Relaxed structures: Pa-3 MgTe2(100) on R-3c Al2O3(01-12)

1 cell of MgTe2(100) on 2 of Al2O3(01-12), with [010] along [20-2-1]; the film is strained by +2.7% and −4.6% in the plane and +0.8% along its normal. The learned potential PET-MAD placed the film on the substrate, for up to three pairs of terminations. DFT then relaxed up to 6 Å on each side of the interface, with the rest of the substrate held and the rest of the film rigid, and the same atoms of each slab alone.

The interface (40 Al, 14 Mg, 60 O and 28 Te atoms), relaxed in r2SCAN+rVV10:
142
Lattice="4.7491 5.1145 0 -4.7491 5.1145 0 0 0 56" pbc="T T F"
O -0.766 3.574 7.548
O -1.608 6.132 7.546
O 3.141 6.132 7.546
O -0.766 8.689 7.548
Al -2.239 2.68 7.955
Al -0.135 5.237 7.955
Al 4.614 5.237 7.955
Al -2.239 7.795 7.955
O 0.93 1.597 8.46
O -3.304 4.154 8.461
O 1.445 4.154 8.461
O 0.93 6.712 8.46
Al 0.019 3.032 9.236
Al -2.392 5.589 9.236
Al 2.357 5.589 9.236
Al 0.019 8.146 9.236
O -1.639 2.291 9.685
O -0.735 4.849 9.686
O 4.014 4.849 9.686
O -1.639 7.406 9.685
O 0.736 3.118 10.962
O -3.111 5.676 10.962
O 1.638 5.676 10.962
O 0.736 8.232 10.962
Al -0.001 4.905 11.349
Al -2.373 7.463 11.348
Al 2.376 7.462 11.348
Al -0.001 10.02 11.349
O -0.92 1.233 12.056
O -1.454 3.791 12.056
O 3.295 3.791 12.056
O -0.92 6.348 12.056
Al 0 2.676 12.764
Al -2.375 5.233 12.764
Al 2.375 5.233 12.764
Al 0 7.79 12.764
O 1.647 1.909 13.119
O -4.022 4.466 13.119
O 0.727 4.466 13.119
O 1.647 7.023 13.119
O -0.727 2.763 14.464
O -1.647 5.32 14.464
O 3.102 5.32 14.464
O -0.727 7.878 14.464
Al 0 4.553 14.819
Al -2.374 7.11 14.819
Al 2.374 7.11 14.819
Al 0 9.668 14.819
O 1.454 3.438 15.527
O -3.829 5.995 15.527
O 0.92 5.995 15.527
O 1.454 8.553 15.527
Al 0 2.323 16.235
Al -2.374 4.881 16.235
Al 2.374 4.881 16.235
Al 0 7.438 16.235
O -0.727 4.114 16.591
O -1.647 6.671 16.591
O 3.102 6.671 16.591
O -0.727 9.228 16.591
O 0.727 2.411 17.936
O -3.102 4.968 17.936
O 1.647 4.968 17.936
O 0.727 7.525 17.936
Al 0 4.201 18.291
Al -2.374 6.758 18.291
Al 2.374 6.758 18.291
Al 0 9.315 18.291
O -1.455 3.086 18.991
O -0.92 5.643 18.983
O 3.829 5.641 18.984
O -1.454 8.2 19.002
Al 0.002 1.965 19.697
Al -2.376 4.528 19.698
Al 2.381 4.531 19.711
Al -0.001 7.08 19.711
O 0.734 3.763 20.081
O -3.102 6.312 20.073
O 1.639 6.312 20.075
O 0.729 8.874 20.089
O -0.741 2.002 21.356
O -1.611 4.623 21.373
O 3.097 4.626 21.407
O -0.708 7.112 21.398
Al 0.05 3.873 21.802
Al -2.353 6.403 21.778
Al 2.359 6.387 21.783
Al -0.008 8.949 21.812
O 1.463 2.704 22.485
O 1.484 7.839 22.52
O -3.778 5.277 22.555
O 0.977 5.299 22.599
Al -0.052 1.662 23.047
Al -2.248 4.159 23.062
Al 2.453 4.178 23.218
Al -0.046 6.785 23.245
O -0.734 3.317 23.444
O -0.755 8.451 23.437
O -1.596 5.819 23.648
O 3.26 5.881 23.663
Mg -1.719 5.808 25.735
Mg 3.278 5.988 25.726
Te 1.966 3.382 25.79
Te 0.764 7.031 25.839
Te -4.014 4.543 26.778
Te -0.495 3.333 26.964
Te -1.744 6.928 28.894
Te 2.007 5.933 28.978
Mg 0.73 3.355 29.833
Mg 0.659 8.416 29.845
Te -0.548 0.761 30.602
Te -1.658 4.768 30.638
Te 0.714 7.325 32.533
Te 1.825 3.32 32.57
Mg -1.669 5.873 33.364
Mg 3.08 5.876 33.358
Te -0.415 3.315 34.161
Te -4.052 4.433 34.19
Te 1.962 5.876 36.114
Te -1.675 6.992 36.083
Mg 0.708 3.32 36.914
Mg 0.71 8.435 36.91
Te -0.548 0.761 37.704
Te -1.658 4.768 37.74
Te 0.714 7.325 39.635
Te 1.825 3.32 39.672
Mg -1.669 5.873 40.466
Mg 3.08 5.876 40.46
Te -0.415 3.315 41.263
Te -4.052 4.433 41.291
Te 1.962 5.876 43.215
Te -1.675 6.992 43.185
Mg 0.753 3.338 44.044
Mg 0.704 8.376 44.067
Te -0.493 0.758 44.705
Te -1.65 4.741 44.795
Te 1.788 3.368 46.847
Te 0.647 7.375 46.906
Mg 3.182 5.998 47.312
Mg -1.798 5.815 47.389
Te -0.507 3.394 48.371
Te -4.14 4.554 48.507

The strained slab of Pa-3 MgTe2(100) alone (14 Mg and 28 Te atoms), relaxed in r2SCAN+rVV10:
42
Lattice="4.7491 5.1145 0 -4.7491 5.1145 0 0 0 38.4" pbc="T T F"
Te 0.838 7.25 7.569
Te 1.899 3.23 7.683
Mg -1.499 5.963 8.7
Mg 2.975 5.738 8.764
Te -3.974 4.399 9.205
Te -0.355 3.292 9.268
Te -1.661 7.034 11.31
Te 1.924 5.892 11.387
Mg 0.726 8.505 12.044
Mg 0.678 3.316 12.068
Te -0.538 0.78 12.892
Te -1.648 4.787 12.928
Te 0.724 7.343 14.823
Te 1.835 3.339 14.86
Mg 3.09 5.895 15.648
Mg -1.659 5.892 15.654
Te -0.405 3.334 16.451
Te -4.042 4.452 16.479
Te 1.971 5.895 18.403
Te -1.665 7.01 18.373
Mg 0.718 3.339 19.204
Mg 0.72 8.453 19.2
Te -0.538 0.78 19.994
Te -1.648 4.787 20.03
Te 0.724 7.343 21.924
Te 1.835 3.339 21.962
Mg 3.09 5.895 22.75
Mg -1.659 5.892 22.756
Te -0.405 3.334 23.553
Te -4.042 4.452 23.581
Te 1.971 5.895 25.505
Te -1.665 7.01 25.475
Mg 0.763 3.357 26.334
Mg 0.714 8.394 26.357
Te -0.483 0.777 26.995
Te -1.64 4.76 27.085
Te 1.798 3.387 29.137
Te 0.657 7.394 29.196
Mg 3.192 6.016 29.602
Mg -1.788 5.834 29.679
Te -0.497 3.412 30.661
Te -4.13 4.573 30.797
